Relaxed structures: Pm-3m TmIn3(100) on F-43m LiAlSi(110)

6 cells of TmIn3(100) on 5 of LiAlSi(110), with [012] along [1-11]; the film is strained by +2.6% and −3.3% in the plane and +0.5% along its normal. The learned potential PET-MAD placed the film on the substrate, for up to three pairs of terminations. DFT then relaxed up to 6 Å on each side of the interface, with the rest of the substrate held and the rest of the film rigid, and the same atoms of each slab alone.

The interface (55 Al, 54 In, 55 Li, 55 Si and 18 Tm atoms), relaxed in r2SCAN+rVV10:
237
Lattice="-8.3562 5.9088 0 -4.1781 -11.8175 0 0 0 50.4" pbc="T T F"
Li -4.176 -11.656 7.514
Li -8.354 -5.747 7.514
Li -4.176 -5.747 7.514
Li -8.354 0.161 7.514
Li -4.176 0.161 7.514
Si -10.444 -7.347 7.765
Si -6.266 -7.347 7.765
Si -10.444 -1.438 7.765
Si -6.266 -1.438 7.765
Si -2.087 -1.438 7.765
Al -8.355 -8.473 8.301
Al -4.177 -8.473 8.301
Al -8.355 -2.564 8.301
Al -4.177 -2.564 8.301
Al -8.355 3.345 8.301
Si -4.175 -10.387 9.901
Al -10.441 -5.96 9.869
Al -6.263 -5.96 9.869
Si -8.353 -4.478 9.901
Si -4.175 -4.478 9.901
Al -10.441 -0.051 9.869
Al -6.263 -0.051 9.869
Al -2.085 -0.051 9.869
Si -8.353 1.431 9.901
Si -4.175 1.431 9.901
Li -6.266 -8.896 9.967
Li -10.444 -2.987 9.967
Li -6.266 -2.987 9.967
Li -2.088 -2.987 9.967
Li -6.266 2.922 9.967
Li -4.177 -11.812 12.003
Al -8.354 -8.852 11.992
Al -4.176 -8.852 11.992
Si -10.443 -7.373 12.018
Si -6.265 -7.373 12.018
Li -8.355 -5.904 12.003
Li -4.177 -5.904 12.003
Al -8.354 -2.943 11.992
Al -4.176 -2.943 11.992
Si -10.443 -1.465 12.018
Si -6.265 -1.465 12.018
Si -2.087 -1.465 12.018
Li -8.355 0.005 12.003
Li -4.177 0.005 12.003
Al -8.354 2.965 11.992
Si -4.178 -10.34 14.079
Li -6.267 -8.863 14.079
Al -10.445 -5.909 14.079
Al -6.267 -5.909 14.079
Al -2.089 -5.909 14.079
Si -8.356 -4.432 14.079
Si -4.178 -4.432 14.079
Li -10.445 -2.954 14.079
Li -6.267 -2.954 14.079
Li -2.089 -2.954 14.079
Al -6.267 0 14.079
Al -2.089 0 14.079
Si -8.356 1.477 14.079
Si -4.178 1.477 14.079
Li -6.267 2.954 14.079
Al -4.178 -8.863 16.168
Si -6.267 -7.386 16.168
Li -8.356 -5.909 16.168
Li -4.178 -5.909 16.168
Al -8.356 -2.954 16.168
Al -4.178 -2.954 16.168
Si -10.445 -1.477 16.168
Si -6.267 -1.477 16.168
Si -2.089 -1.477 16.168
Li -8.356 0 16.168
Li -4.178 0 16.168
Li 0 0 16.168
Al -8.356 2.954 16.168
Al -4.178 2.954 16.168
Si -6.267 4.432 16.168
Si -4.178 -10.34 18.257
Li -6.267 -8.863 18.257
Al -10.445 -5.909 18.257
Al -6.267 -5.909 18.257
Al -2.089 -5.909 18.257
Si -8.356 -4.432 18.257
Si -4.178 -4.432 18.257
Li -10.445 -2.954 18.257
Li -6.267 -2.954 18.257
Li -2.089 -2.954 18.257
Al -6.267 0 18.257
Al -2.089 0 18.257
Si -8.356 1.477 18.257
Si -4.178 1.477 18.257
Li -6.267 2.954 18.257
Al -4.178 -8.863 20.346
Si -6.267 -7.386 20.346
Li -8.356 -5.909 20.346
Li -4.178 -5.909 20.346
Al -8.356 -2.954 20.346
Al -4.178 -2.954 20.346
Si -10.445 -1.477 20.346
Si -6.267 -1.477 20.346
Si -2.089 -1.477 20.346
Li -8.356 0 20.346
Li -4.178 0 20.346
Li 0 0 20.346
Al -8.356 2.954 20.346
Al -4.178 2.954 20.346
Si -6.267 4.432 20.346
Si -4.178 -10.34 22.435
Li -6.267 -8.863 22.435
Al -10.445 -5.909 22.435
Al -6.267 -5.909 22.435
Al -2.089 -5.909 22.435
Si -8.356 -4.432 22.435
Si -4.178 -4.432 22.435
Li -10.445 -2.954 22.435
Li -6.267 -2.954 22.435
Li -2.089 -2.954 22.435
Al -6.267 0 22.435
Al -2.089 0 22.435
Si -8.356 1.477 22.435
Si -4.178 1.477 22.435
Li -6.267 2.954 22.435
Li -4.193 -11.805 24.533
Al -4.197 -8.855 24.52
Si -6.274 -7.392 24.546
Li -8.362 -5.93 24.507
Li -4.18 -5.932 24.476
Al -8.342 -2.952 24.501
Al -4.178 -2.951 24.498
Si -10.438 -1.479 24.478
Si -6.255 -1.478 24.547
Li -8.33 -0.011 24.51
Li -4.17 0.002 24.536
Al -8.335 2.949 24.534
Al -4.183 2.947 24.544
Si -6.277 4.438 24.549
Si -2.083 -1.485 24.555
Si -4.167 -4.462 26.516
Li -10.454 -2.987 26.507
Al -10.424 -0.015 26.533
Si -4.219 -10.301 26.632
Al -10.523 -5.88 26.647
Al -6.238 -5.914 26.641
Si -8.364 -4.435 26.565
Li -2.022 -2.997 26.608
Si -8.299 1.425 26.627
Si -4.172 1.465 26.646
Li -6.298 -8.828 26.681
Li -6.311 -2.925 26.674
Al -6.217 -0.037 26.686
Al -2.09 -0.032 26.686
Li -6.233 3.009 26.678
Li -8.398 -6.062 28.3
Al -4.133 -2.914 28.421
Si -10.438 -1.514 28.494
Li -4.3 -11.614 28.721
Al -4.162 -8.738 28.711
Al -8.447 -3.086 28.741
Li -4.112 0.025 28.71
Al -8.289 2.879 28.67
Al -4.262 2.958 28.732
Li -8.396 -0.096 28.779
Si -10.498 -7.287 28.866
Si -6.326 -7.348 28.853
Li -3.802 -5.592 28.863
Si -2.015 -1.597 28.857
Si -6.201 -1.518 28.901
In -11.639 -4.367 31.05
In -9.414 1.479 31.036
Tm -6.363 -9.177 31.132
In -5.29 -6.14 31.16
Tm -8.596 -5.38 31.23
Tm -10.494 -1.466 31.229
In -3.029 -0.32 31.196
Tm -6.158 0.461 31.195
Tm -8.331 4.445 31.219
Tm -4.177 -3.209 31.291
In -7.38 -2.484 31.287
In -5.275 3.43 31.33
In -4.26 -8.29 33.394
In -7.326 -7.289 33.438
In -3.129 -5.333 33.447
In -2.066 -2.384 33.426
In -8.381 -0.423 33.423
In -1.057 0.59 33.418
In -7.383 2.461 33.44
In -10.526 -6.35 33.482
In -6.325 -4.371 33.467
In -9.495 -3.403 33.48
In -5.242 -1.387 33.511
In -4.179 1.541 33.51
Tm -6.306 -9.281 35.732
In -5.255 -6.342 35.718
Tm -8.415 -5.36 35.717
In -11.551 -4.362 35.736
Tm -4.196 -3.385 35.687
In -7.357 -2.399 35.717
Tm -10.492 -1.418 35.693
In -3.14 -0.432 35.725
Tm -6.298 0.553 35.742
In -9.426 1.538 35.735
In -5.262 3.503 35.699
Tm -8.38 4.491 35.722
In -4.214 -8.308 37.99
In -7.347 -7.323 37.99
In -10.481 -6.339 37.99
In -3.169 -5.354 37.99
In -6.303 -4.369 37.99
In -9.437 -3.384 37.99
In -2.125 -2.4 37.99
In -5.258 -1.415 37.99
In -8.392 -0.43 37.99
In -1.08 0.555 37.99
In -4.214 1.54 37.99
In -7.347 2.525 37.99
Tm -6.305 -9.296 40.269
Tm -8.394 -5.357 40.269
Tm -4.216 -3.387 40.269
Tm -10.483 -1.417 40.269
Tm -6.305 0.552 40.269
Tm -8.394 4.491 40.269
In -5.261 -6.339 40.397
In -11.528 -4.37 40.397
In -7.35 -2.4 40.397
In -3.172 -0.43 40.397
In -9.44 1.539 40.397
In -5.261 3.509 40.397
In -4.214 -8.312 42.757
In -7.347 -7.326 42.771
In -10.481 -6.342 42.757
In -3.169 -5.357 42.771
In -6.303 -4.372 42.757
In -9.436 -3.387 42.771
In -2.125 -2.403 42.757
In -5.258 -1.417 42.771
In -8.392 -0.433 42.757
In -1.08 0.552 42.771
In -4.214 1.536 42.757
In -7.347 2.522 42.771

The strained slab of Pm-3m TmIn3(100) alone (54 In and 18 Tm atoms), relaxed in r2SCAN+rVV10:
72
Lattice="-8.3562 5.9088 0 -4.1781 -11.8175 0 0 0 25.6" pbc="T T F"
In -5.242 -6.349 6.984
In -11.509 -4.379 6.984
In -7.331 -2.41 6.984
In -3.153 -0.44 6.984
In -9.42 1.529 6.984
In -5.242 3.499 6.984
Tm -6.287 -9.303 7.186
Tm -8.376 -5.364 7.186
Tm -4.197 -3.395 7.186
Tm -10.465 -1.425 7.186
Tm -6.287 0.544 7.186
Tm -8.376 4.484 7.186
In -4.197 -8.319 9.354
In -7.331 -7.334 9.356
In -10.464 -6.349 9.354
In -3.153 -5.364 9.356
In -6.286 -4.38 9.354
In -9.42 -3.395 9.356
In -2.108 -2.41 9.354
In -5.242 -1.425 9.356
In -8.375 -0.44 9.354
In -1.064 0.544 9.356
In -4.197 1.529 9.354
In -7.331 2.514 9.356
Tm -6.286 -9.304 11.649
Tm -8.375 -5.364 11.649
Tm -4.197 -3.395 11.649
Tm -10.464 -1.425 11.649
Tm -6.286 0.544 11.649
Tm -8.375 4.484 11.649
In -5.241 -6.349 11.675
In -11.508 -4.38 11.675
In -7.33 -2.41 11.675
In -3.152 -0.44 11.675
In -9.419 1.529 11.675
In -5.241 3.499 11.675
In -4.196 -8.319 13.932
In -7.33 -7.334 13.932
In -10.463 -6.349 13.932
In -3.151 -5.364 13.932
In -6.285 -4.379 13.932
In -9.419 -3.394 13.932
In -2.107 -2.41 13.932
In -5.241 -1.425 13.932
In -8.374 -0.44 13.932
In -1.062 0.545 13.932
In -4.196 1.53 13.932
In -7.33 2.514 13.932
Tm -6.287 -9.306 16.211
Tm -8.376 -5.367 16.211
Tm -4.198 -3.397 16.211
Tm -10.465 -1.428 16.211
Tm -6.287 0.542 16.211
Tm -8.376 4.481 16.211
In -5.244 -6.349 16.34
In -11.511 -4.38 16.34
In -7.332 -2.41 16.34
In -3.154 -0.441 16.34
In -9.422 1.529 16.34
In -5.243 3.498 16.34
In -4.196 -8.322 18.7
In -7.329 -7.336 18.713
In -10.463 -6.352 18.7
In -3.151 -5.367 18.713
In -6.285 -4.383 18.7
In -9.418 -3.397 18.713
In -2.107 -2.413 18.7
In -5.24 -1.428 18.713
In -8.374 -0.443 18.7
In -1.062 0.542 18.713
In -4.196 1.526 18.7
In -7.329 2.512 18.713

The interface (55 Al, 54 In, 55 Li, 55 Si and 18 Tm atoms), relaxed in r2SCAN+rVV10:
237
Lattice="-8.3562 5.9088 0 -4.1781 -11.8175 0 0 0 50.4" pbc="T T F"
Li -4.176 -11.656 7.542
Li -8.354 -5.747 7.542
Li -4.176 -5.747 7.542
Li -8.354 0.161 7.542
Li -4.176 0.161 7.542
Si -10.444 -7.347 7.793
Si -6.266 -7.347 7.793
Si -10.444 -1.438 7.793
Si -6.266 -1.438 7.793
Si -2.087 -1.438 7.793
Al -8.355 -8.473 8.33
Al -4.177 -8.473 8.33
Al -8.355 -2.564 8.33
Al -4.177 -2.564 8.33
Al -8.355 3.345 8.33
Si -4.175 -10.387 9.93
Al -10.441 -5.96 9.898
Al -6.263 -5.96 9.898
Si -8.353 -4.478 9.93
Si -4.175 -4.478 9.93
Al -10.441 -0.051 9.898
Al -6.263 -0.051 9.898
Al -2.085 -0.051 9.898
Si -8.353 1.431 9.93
Si -4.175 1.431 9.93
Li -6.266 -8.896 9.996
Li -10.444 -2.987 9.996
Li -6.266 -2.987 9.996
Li -2.088 -2.987 9.996
Li -6.266 2.922 9.996
Li -4.177 -11.812 12.032
Al -8.354 -8.852 12.021
Al -4.176 -8.852 12.021
Si -10.443 -7.373 12.047
Si -6.265 -7.373 12.047
Li -8.355 -5.904 12.032
Li -4.177 -5.904 12.032
Al -8.354 -2.943 12.021
Al -4.176 -2.943 12.021
Si -10.443 -1.465 12.047
Si -6.265 -1.465 12.047
Si -2.087 -1.465 12.047
Li -8.355 0.005 12.032
Li -4.177 0.005 12.032
Al -8.354 2.965 12.021
Si -4.178 -10.34 14.107
Li -6.267 -8.863 14.107
Al -10.445 -5.909 14.107
Al -6.267 -5.909 14.107
Al -2.089 -5.909 14.107
Si -8.356 -4.432 14.107
Si -4.178 -4.432 14.107
Li -10.445 -2.954 14.107
Li -6.267 -2.954 14.107
Li -2.089 -2.954 14.107
Al -6.267 0 14.107
Al -2.089 0 14.107
Si -8.356 1.477 14.107
Si -4.178 1.477 14.107
Li -6.267 2.954 14.107
Al -4.178 -8.863 16.197
Si -6.267 -7.386 16.197
Li -8.356 -5.909 16.197
Li -4.178 -5.909 16.197
Al -8.356 -2.954 16.197
Al -4.178 -2.954 16.197
Si -10.445 -1.477 16.197
Si -6.267 -1.477 16.197
Si -2.089 -1.477 16.197
Li -8.356 0 16.197
Li -4.178 0 16.197
Li 0 0 16.197
Al -8.356 2.954 16.197
Al -4.178 2.954 16.197
Si -6.267 4.432 16.197
Si -4.178 -10.34 18.286
Li -6.267 -8.863 18.286
Al -10.445 -5.909 18.286
Al -6.267 -5.909 18.286
Al -2.089 -5.909 18.286
Si -8.356 -4.432 18.286
Si -4.178 -4.432 18.286
Li -10.445 -2.954 18.286
Li -6.267 -2.954 18.286
Li -2.089 -2.954 18.286
Al -6.267 0 18.286
Al -2.089 0 18.286
Si -8.356 1.477 18.286
Si -4.178 1.477 18.286
Li -6.267 2.954 18.286
Al -4.178 -8.863 20.375
Si -6.267 -7.386 20.375
Li -8.356 -5.909 20.375
Li -4.178 -5.909 20.375
Al -8.356 -2.954 20.375
Al -4.178 -2.954 20.375
Si -10.445 -1.477 20.375
Si -6.267 -1.477 20.375
Si -2.089 -1.477 20.375
Li -8.356 0 20.375
Li -4.178 0 20.375
Li 0 0 20.375
Al -8.356 2.954 20.375
Al -4.178 2.954 20.375
Si -6.267 4.432 20.375
Si -4.178 -10.34 22.464
Li -6.267 -8.863 22.464
Al -10.445 -5.909 22.464
Al -6.267 -5.909 22.464
Al -2.089 -5.909 22.464
Si -8.356 -4.432 22.464
Si -4.178 -4.432 22.464
Li -10.445 -2.954 22.464
Li -6.267 -2.954 22.464
Li -2.089 -2.954 22.464
Al -6.267 0 22.464
Al -2.089 0 22.464
Si -8.356 1.477 22.464
Si -4.178 1.477 22.464
Li -6.267 2.954 22.464
Li -8.352 -5.912 24.54
Al -8.352 -2.958 24.549
Si -10.442 -1.464 24.539
Li -8.347 0.004 24.55
Li -4.173 -0.04 24.518
Al -4.165 2.932 24.545
Al -8.347 2.962 24.547
Si -6.25 4.415 24.541
Li -8.339 5.884 24.531
Al -4.168 -8.862 24.55
Si -6.263 -7.389 24.571
Li -4.183 -5.911 24.551
Al -4.188 -2.943 24.563
Si -6.278 -1.477 24.561
Si -2.078 -1.493 24.577
Si -4.135 -10.399 26.618
Li -6.27 -8.97 26.577
Al -10.38 -5.943 26.629
Al -2.095 -5.854 26.605
Si -8.367 -4.449 26.632
Si -4.191 -4.408 26.643
Li -10.434 -2.967 26.57
Si -4.163 1.377 26.599
Si -8.346 1.502 26.625
Li -6.2 2.901 26.582
Al -6.294 -5.899 26.665
Li -6.313 -2.956 26.653
Li -2.088 -2.937 26.722
Al -6.297 -0.009 26.67
Al -2.043 -0.033 26.676
Al -4.13 -8.77 28.532
Si -6.257 -7.516 28.639
Al -8.453 -2.887 28.633
Si -10.48 -1.402 28.61
Al -8.227 3.031 28.648
Si -10.287 -7.466 28.67
Li -4.257 -5.891 28.714
Li -4.23 -0.069 28.696
Al -4.111 2.829 28.654
Li -12.203 -5.753 28.812
Al -4.331 -2.99 28.76
Si -6.386 -1.496 28.756
Li -8.426 0.179 28.808
Si -1.993 -1.463 28.908
Li -8.198 -5.764 29.006
In -5.63 -4.723 30.933
In -2.386 -6.06 31.043
In -3.811 1.299 31.087
In -6.903 1.975 31.118
In -3.568 -9.198 31.198
In -6.72 -7.712 31.241
In -10.088 -6.739 31.238
In -8.779 -3.916 31.162
In -1.515 -3.168 31.159
In -1.006 -0.057 31.206
In -4.589 -1.707 31.272
In -7.667 -0.942 31.286
In -4.625 -6.884 33.282
In -6.672 -2.951 33.355
In -4.741 3.066 33.416
Tm -5.833 -9.822 33.536
Tm -7.808 -5.832 33.509
Tm -3.54 -3.972 33.469
Tm -9.881 -1.981 33.534
Tm -7.864 3.988 33.548
In -10.994 -4.886 33.561
In -2.615 -0.986 33.603
Tm -5.668 0.116 33.589
In -8.789 0.979 33.57
In -6.774 -7.821 35.738
In -5.686 -4.913 35.732
In -3.665 -8.807 35.76
In -9.902 -6.849 35.776
In -2.583 -5.903 35.755
In -8.825 -3.906 35.762
In -1.546 -2.94 35.78
In -4.707 -1.971 35.76
In -7.787 -0.972 35.761
In -0.51 0.05 35.778
In -3.636 1.032 35.805
In -6.758 2.028 35.781
Tm -5.718 -9.816 38.022
In -4.674 -6.861 38.022
Tm -7.808 -5.877 38.022
In -10.941 -4.892 38.022
Tm -3.63 -3.907 38.022
In -6.763 -2.922 38.022
Tm -9.897 -1.937 38.022
In -2.585 -0.953 38.022
Tm -5.719 0.032 38.022
In -8.852 1.017 38.022
In -4.674 2.987 38.022
Tm -7.808 3.971 38.022
In -3.635 -8.831 40.37
In -6.767 -7.846 40.365
In -9.902 -6.861 40.37
In -2.589 -5.876 40.365
In -5.724 -4.891 40.37
In -8.856 -3.906 40.365
In -1.546 -2.922 40.37
In -4.678 -1.937 40.365
In -7.813 -0.952 40.37
In -0.5 0.033 40.365
In -3.635 1.017 40.37
In -6.767 2.002 40.365
Tm -5.724 -9.815 42.617
Tm -7.813 -5.876 42.617
Tm -3.635 -3.906 42.617
Tm -9.902 -1.937 42.617
Tm -5.724 0.033 42.617
Tm -7.813 3.972 42.617
In -4.679 -6.861 42.748
In -10.947 -4.891 42.748
In -6.769 -2.922 42.748
In -2.591 -0.952 42.748
In -8.858 1.017 42.748
In -4.68 2.987 42.748

The strained slab of Pm-3m TmIn3(100) alone (54 In and 18 Tm atoms), relaxed in r2SCAN+rVV10:
72
Lattice="-8.3562 5.9088 0 -4.1781 -11.8175 0 0 0 25.6" pbc="T T F"
In -3.599 -8.857 7.03
In -6.734 -7.872 6.989
In -9.866 -6.888 7.031
In -2.555 -5.903 6.988
In -5.689 -4.917 7.03
In -8.821 -3.933 6.989
In -1.51 -2.949 7.031
In -4.643 -1.964 6.99
In -7.777 -0.979 7.032
In -0.466 0.006 6.989
In -3.599 0.991 7.032
In -6.733 1.976 6.99
In -4.645 -6.887 9.371
In -10.912 -4.917 9.371
In -6.734 -2.948 9.373
In -2.556 -0.978 9.372
In -8.823 0.992 9.372
In -4.645 2.961 9.372
Tm -5.689 -9.841 9.482
Tm -7.778 -5.902 9.482
Tm -3.6 -3.933 9.482
Tm -9.868 -1.963 9.481
Tm -5.689 0.006 9.482
Tm -7.778 3.946 9.482
In -3.6 -8.856 11.714
In -6.733 -7.871 11.711
In -9.867 -6.887 11.715
In -2.555 -5.902 11.711
In -5.689 -4.917 11.715
In -8.823 -3.932 11.711
In -1.511 -2.947 11.715
In -4.644 -1.962 11.712
In -7.778 -0.978 11.715
In -0.466 0.007 11.711
In -3.6 0.992 11.714
In -6.734 1.977 11.711
Tm -5.688 -9.84 13.988
In -4.644 -6.886 13.988
Tm -7.777 -5.901 13.988
In -10.911 -4.916 13.988
Tm -3.599 -3.932 13.988
In -6.733 -2.947 13.988
Tm -9.866 -1.962 13.988
In -2.554 -0.977 13.988
Tm -5.688 0.008 13.988
In -8.822 0.992 13.988
In -4.644 2.962 13.988
Tm -7.777 3.947 13.988
In -3.604 -8.855 16.335
In -6.737 -7.87 16.33
In -9.871 -6.886 16.335
In -2.558 -5.901 16.33
In -5.693 -4.916 16.335
In -8.826 -3.931 16.33
In -1.515 -2.947 16.335
In -4.647 -1.961 16.33
In -7.782 -0.977 16.335
In -0.469 0.008 16.33
In -3.604 0.993 16.335
In -6.737 1.978 16.33
Tm -5.694 -9.84 18.583
Tm -7.783 -5.901 18.583
Tm -3.605 -3.931 18.583
Tm -9.872 -1.961 18.583
Tm -5.694 0.008 18.583
Tm -7.783 3.947 18.583
In -4.649 -6.886 18.714
In -10.916 -4.916 18.714
In -6.738 -2.946 18.714
In -2.56 -0.977 18.714
In -8.827 0.993 18.714
In -4.649 2.962 18.714
